Relaxed structures from a DFT study of the etch step CF4(g) → CF2 (on 1 O) + 2 F (each on 1 Al) (CF4 breaking its C-F bond) on bare α-Al2O3(0001)

They can include metastable forms and reference structures, such as a clean host or a free molecule. Learned potentials proposed many of the starting structures, and made any amorphous part.

A slab (Al56CF4O84), relaxed in r2SCAN+rVV10 with the first 35 atoms held:
145
Lattice="12.5758 0 0 -6.2879 10.891 0 0 0 25" pbc="T T F"
Al 0.001 0 6
Al 8.085 1.556 6
Al 3.594 3.112 6
Al -0.897 4.668 6
Al 7.187 6.224 6
Al 2.696 7.78 6
Al -1.796 9.335 6
O 11.002 0.59 6.137
O 1.299 1.069 6.137
O 3.871 1.453 6.137
O 6.511 2.146 6.137
O 9.383 2.625 6.137
O -0.621 3.009 6.137
O 2.019 3.702 6.137
O 4.892 4.181 6.137
O 7.464 4.565 6.137
O -2.472 5.258 6.137
O 0.401 5.737 6.137
O 2.972 6.121 6.137
O 5.612 6.814 6.137
O -4.091 7.293 6.137
O -1.519 7.677 6.137
O 1.121 8.369 6.137
O 3.994 8.848 6.137
O 6.565 9.233 6.137
O -3.37 9.925 6.137
O -0.498 10.404 6.137
O 2.074 10.789 6.137
Al 5.391 1.038 7.002
Al 0.899 2.594 7.002
Al 8.984 4.149 7.002
Al 4.492 5.705 7.002
Al 0.001 7.261 7.002
Al -4.491 8.817 7.002
Al 3.594 10.373 7.002
Al 2.695 0.52 7.284
Al 10.781 2.075 7.284
Al 6.289 3.631 7.283
Al 1.797 5.186 7.284
Al -2.694 6.742 7.284
Al 5.391 8.299 7.283
Al 0.899 9.854 7.284
O 4.277 0.062 8.282
O 6.792 0.561 8.282
O 9.593 0.934 8.282
O -0.215 1.618 8.28
O 2.301 2.116 8.279
O 5.102 2.49 8.282
O 7.869 3.174 8.282
O 10.382 3.673 8.279
O 0.612 4.047 8.28
O 3.381 4.732 8.278
O 5.895 5.229 8.282
O 8.695 5.602 8.281
O -1.113 6.285 8.282
O 1.403 6.785 8.282
O 4.205 7.158 8.282
O 6.972 7.84 8.282
O -3.088 8.339 8.283
O -0.287 8.713 8.283
O 2.48 9.397 8.282
O 4.996 9.896 8.282
O -4.778 10.266 8.279
Al 0.004 0.002 9.174
Al 8.084 1.556 9.177
Al 3.59 3.115 9.175
Al -0.898 4.663 9.175
Al 7.188 6.224 9.177
Al 2.697 7.78 9.178
Al -1.796 9.336 9.178
Al 5.388 1.039 9.581
Al 0.899 2.593 9.598
Al 8.984 4.149 9.58
Al 4.493 5.705 9.579
Al 0.001 7.259 9.58
Al -4.49 8.817 9.582
Al 3.596 10.374 9.581
O 8.375 0.104 10.48
O 11.175 0.477 10.478
O 1.114 0.964 10.466
O 3.881 1.66 10.48
O 6.682 2.032 10.48
O 9.199 2.535 10.482
O -0.618 3.222 10.466
O 2.203 3.594 10.463
O 4.709 4.092 10.481
O 7.477 4.771 10.48
O -2.302 5.143 10.481
O 0.217 5.645 10.48
O 2.987 6.327 10.481
O 5.784 6.699 10.481
O 8.301 7.2 10.479
O -1.505 7.882 10.482
O 1.292 8.253 10.483
O 3.808 8.757 10.479
O 6.579 9.436 10.48
O -3.199 9.811 10.481
O -0.683 10.313 10.48
Al 2.686 0.528 11.477
Al 10.791 2.077 11.476
Al 6.286 3.63 11.476
Al 1.796 5.175 11.471
Al -2.692 6.74 11.478
Al 5.392 8.302 11.476
Al 0.899 9.856 11.477
Al 0.005 0.01 11.754
Al 8.088 1.557 11.759
Al 3.581 3.109 11.755
Al -0.889 4.658 11.755
Al 7.189 6.224 11.759
Al 2.695 7.778 11.76
Al -1.799 9.339 11.759
O 6.966 0.449 12.623
O 9.609 1.143 12.623
O -0.391 1.531 12.615
O 2.457 2.01 12.619
O 5.106 2.699 12.622
O 7.683 3.079 12.623
O -2.011 3.558 12.63
O 0.631 4.237 12.612
O 3.193 4.636 12.623
O 6.071 5.114 12.623
O 8.709 5.808 12.623
O -1.294 6.184 12.623
O 1.576 6.665 12.626
O 4.216 7.367 12.623
O 6.787 7.748 12.623
O -2.915 8.226 12.624
O -0.277 8.923 12.622
O 2.296 9.304 12.623
O 5.173 9.787 12.621
O -4.769 10.479 12.628
O -2.2 10.863 12.624
Al 5.389 1.04 12.741
Al 8.985 4.147 12.731
Al 4.494 5.706 12.721
Al 0 7.262 12.725
Al -4.49 8.819 12.744
Al 3.596 10.373 12.744
Al 0.893 2.59 12.928
F 0.803 2.705 14.979
F 2.401 4.119 15.437
F 0.342 4.755 15.583
C 1.188 3.783 15.773
F 1.14 3.353 17.011

A slab (Al56CF4O84), relaxed in r2SCAN+rVV10 with the first 35 atoms held:
145
Lattice="12.5758 0 0 -6.2879 10.891 0 0 0 25" pbc="T T F"
Al 0.001 0 6
Al 8.085 1.556 6
Al 3.594 3.112 6
Al -0.897 4.668 6
Al 7.187 6.224 6
Al 2.696 7.78 6
Al -1.796 9.335 6
O 11.002 0.59 6.137
O 1.299 1.069 6.137
O 3.871 1.453 6.137
O 6.511 2.146 6.137
O 9.383 2.625 6.137
O -0.621 3.009 6.137
O 2.019 3.702 6.137
O 4.892 4.181 6.137
O 7.464 4.565 6.137
O -2.472 5.258 6.137
O 0.401 5.737 6.137
O 2.972 6.121 6.137
O 5.612 6.814 6.137
O -4.091 7.293 6.137
O -1.519 7.677 6.137
O 1.121 8.369 6.137
O 3.994 8.848 6.137
O 6.565 9.233 6.137
O -3.37 9.925 6.137
O -0.498 10.404 6.137
O 2.074 10.789 6.137
Al 5.391 1.038 7.002
Al 0.899 2.594 7.002
Al 8.984 4.149 7.002
Al 4.492 5.705 7.002
Al 0.001 7.261 7.002
Al -4.491 8.817 7.002
Al 3.594 10.373 7.002
Al 2.695 0.52 7.284
Al 10.781 2.075 7.284
Al 6.288 3.631 7.284
Al 1.797 5.185 7.284
Al -2.694 6.742 7.283
Al 5.391 8.298 7.283
Al 0.899 9.854 7.284
O 4.277 0.062 8.282
O 6.792 0.561 8.282
O 9.593 0.934 8.283
O -0.216 1.618 8.279
O 2.301 2.116 8.279
O 5.102 2.49 8.282
O 7.869 3.174 8.283
O 10.381 3.674 8.279
O 0.612 4.047 8.279
O 3.381 4.732 8.279
O 5.895 5.229 8.282
O 8.695 5.602 8.282
O -1.114 6.284 8.282
O 1.403 6.785 8.282
O 4.205 7.158 8.282
O 6.972 7.841 8.281
O -3.088 8.339 8.282
O -0.287 8.713 8.282
O 2.48 9.397 8.282
O 4.996 9.896 8.281
O -4.777 10.266 8.278
Al 0.005 0.002 9.174
Al 8.084 1.556 9.178
Al 3.591 3.114 9.175
Al -0.897 4.663 9.174
Al 7.187 6.225 9.178
Al 2.696 7.779 9.177
Al -1.796 9.335 9.177
Al 5.388 1.039 9.582
Al 0.9 2.593 9.598
Al 8.983 4.15 9.579
Al 4.493 5.705 9.582
Al 0.001 7.259 9.58
Al -4.49 8.817 9.582
Al 3.596 10.373 9.58
O 8.377 0.104 10.482
O 11.174 0.477 10.478
O 1.115 0.964 10.464
O 3.882 1.66 10.48
O 6.683 2.031 10.479
O 9.2 2.537 10.484
O -0.621 3.223 10.462
O 2.203 3.593 10.465
O 4.709 4.091 10.481
O 7.478 4.77 10.482
O -2.305 5.142 10.484
O 0.216 5.644 10.478
O 2.986 6.327 10.481
O 5.785 6.7 10.48
O 8.3 7.201 10.48
O -1.505 7.882 10.481
O 1.292 8.254 10.48
O 3.809 8.758 10.481
O 6.579 9.437 10.48
O -3.199 9.811 10.481
O -0.683 10.312 10.48
Al 2.688 0.527 11.477
Al 10.793 2.077 11.473
Al 6.285 3.63 11.477
Al 1.795 5.174 11.474
Al -2.693 6.741 11.478
Al 5.392 8.301 11.477
Al 0.898 9.854 11.477
Al 0.006 0.011 11.753
Al 8.088 1.557 11.761
Al 3.583 3.11 11.756
Al -0.889 4.659 11.753
Al 7.187 6.225 11.76
Al 2.695 7.775 11.759
Al -1.798 9.339 11.759
O 6.966 0.448 12.623
O 9.611 1.143 12.625
O -0.387 1.537 12.607
O 2.463 2.008 12.621
O 5.108 2.698 12.622
O 7.684 3.08 12.623
O -2.01 3.558 12.634
O 0.627 4.236 12.609
O 3.191 4.633 12.628
O 6.068 5.116 12.624
O 8.707 5.811 12.623
O -1.295 6.184 12.624
O 1.575 6.665 12.623
O 4.216 7.365 12.623
O 6.787 7.749 12.624
O -2.914 8.227 12.624
O -0.277 8.921 12.622
O 2.295 9.302 12.622
O 5.174 9.789 12.621
O -4.769 10.48 12.628
O -2.199 10.862 12.624
Al 5.389 1.039 12.745
Al 8.985 4.15 12.715
Al 4.491 5.704 12.742
Al 0 7.26 12.734
Al -4.49 8.82 12.742
Al 3.595 10.372 12.731
Al 0.903 2.592 12.928
F 0.767 2.621 14.975
F -0.658 4.216 15.425
F 11.258 2.162 15.452
C -0.35 2.987 15.728
F 0.017 2.887 16.983
